Relaxed point defects in CsNa2 (Fd-3m)

Each is one defect in a periodic cell, named by the atoms that it adds and removes. Nearby atoms may have rearranged, and its site needn't be the most stable one. Unless it was free, the lattice is the bulk crystal's, which may come from another functional.

Cu in place of one Cs atom (Cs15CuNa32, net moment 0.2 μB), relaxed in r2SCAN:
48
Lattice="11.225 11.225 0 -11.225 -22.4501 11.225 11.2581 -0.0331 -11.2581" pbc="T T T"
Cs 18.256 6.958 -9.99
Cu 13.873 2.676 -8.553
Na 11.16 -2.943 -8.433
Na 16.804 2.859 -8.365
Na 14.124 5.589 -8.388
Na 19.573 11.101 -8.434
Na 5.64 -5.614 -5.615
Na 8.438 -2.833 -5.638
Na 11.188 -0.1 -5.593
Na 14.123 2.836 -5.64
Cs 7.03 -9.993 -4.268
Cs 12.774 -4.271 -4.275
Cs 7.026 1.509 -4.262
Cs 12.496 6.977 -4.25
Na 11.159 -8.43 -2.94
Na 14.053 -0.064 -2.884
Na 11.217 2.778 -2.852
Na 14.077 11.099 -2.947
Na 8.436 -5.636 -2.836
Na 5.658 -2.845 -2.848
Cs 4.212 -7.053 -1.447
Cs 9.844 -1.446 -1.446
Na 2.832 -14.108 -0.065
Na 5.639 -11.283 -0.058
Na 8.344 -8.433 -0.126
Na 11.19 -5.593 -0.103
Na 2.849 -2.95 -0.128
Na 5.721 -0.13 -0.133
Na 8.353 2.792 -0.037
Na 11.209 5.613 -0.037
Cs 1.389 -9.837 1.39
Cs 7.024 -4.26 1.505
Na -0.009 -14.077 2.778
Na 5.659 -8.447 2.775
Na 2.811 -5.577 2.786
Na 8.353 -0.038 2.791
Cs -0.842 -18.735 3.712
Cs 3.732 -0.871 3.693
Cs 4.214 -12.669 4.171
Cs -1.443 -7.035 4.192
Na -2.861 -14.089 5.601
Na -0.015 -11.261 5.614
Na 2.812 -8.436 5.648
Na 5.607 -5.62 5.603
Na -2.86 -16.847 8.363
Na -5.628 -14.086 8.366
Cs -1.15 -12.386 10.063
Cs -7.489 -18.75 10.351

Cu in place of one Na atom (Cs16CuNa31, net moment 0.6 μB), relaxed in r2SCAN:
48
Lattice="11.225 11.225 0 -11.225 -22.4501 11.225 11.2581 -0.0331 -11.2581" pbc="T T T"
Cs 12.791 1.355 -9.872
Cs 18.275 7.045 -9.829
Na 8.465 0.051 -8.386
Na 14.107 5.636 -8.369
Na 16.939 2.951 -8.275
Na 11.12 -2.751 -8.242
Na 11.31 0.054 -5.582
Na 14.107 2.857 -5.59
Na 5.818 -5.494 -5.495
Na 8.467 -2.83 -5.538
Cs 7.05 -9.828 -4.182
Cs 12.746 -4.171 -4.172
Cs 7.023 1.268 -4.127
Cs 12.815 7.147 -4.078
Cu 6.485 -3.36 -3.361
Na 5.644 -14.033 -2.809
Na 2.856 -11.168 -2.803
Na 11.121 -8.24 -2.753
Na 8.467 -5.537 -2.831
Na 11.277 2.804 -2.783
Na 8.445 5.592 -2.787
Na 4.887 -1.635 -1.635
Cs 4.394 -6.632 -1.495
Cs 9.579 -1.509 -1.509
Na 8.465 -8.385 0.049
Na 11.134 5.504 0.009
Na 0.085 -16.806 0.053
Na 2.855 -14.027 0.055
Na 5.644 -11.173 0.051
Na 8.438 2.793 0.065
Na 2.311 -3.011 0.384
Cs 7.023 -4.127 1.267
Cs 1.493 -9.864 1.361
Na 0.052 -14.007 2.803
Na -2.788 -11.159 2.792
Na 5.682 -8.4 2.825
Na 2.848 -5.642 2.876
Cs 4.273 -1.336 4.122
Cs -1.33 -18.206 4.244
Cs -1.368 -6.98 4.244
Cs 4.394 -12.719 4.593
Na -0.09 -11.215 5.504
Na -5.551 -16.827 5.622
Na -2.78 -14.011 5.592
Na 2.847 -8.348 5.583
Na 2.311 -10.841 8.213
Cs -6.952 -18.327 9.888
Cs -1.448 -12.584 9.865
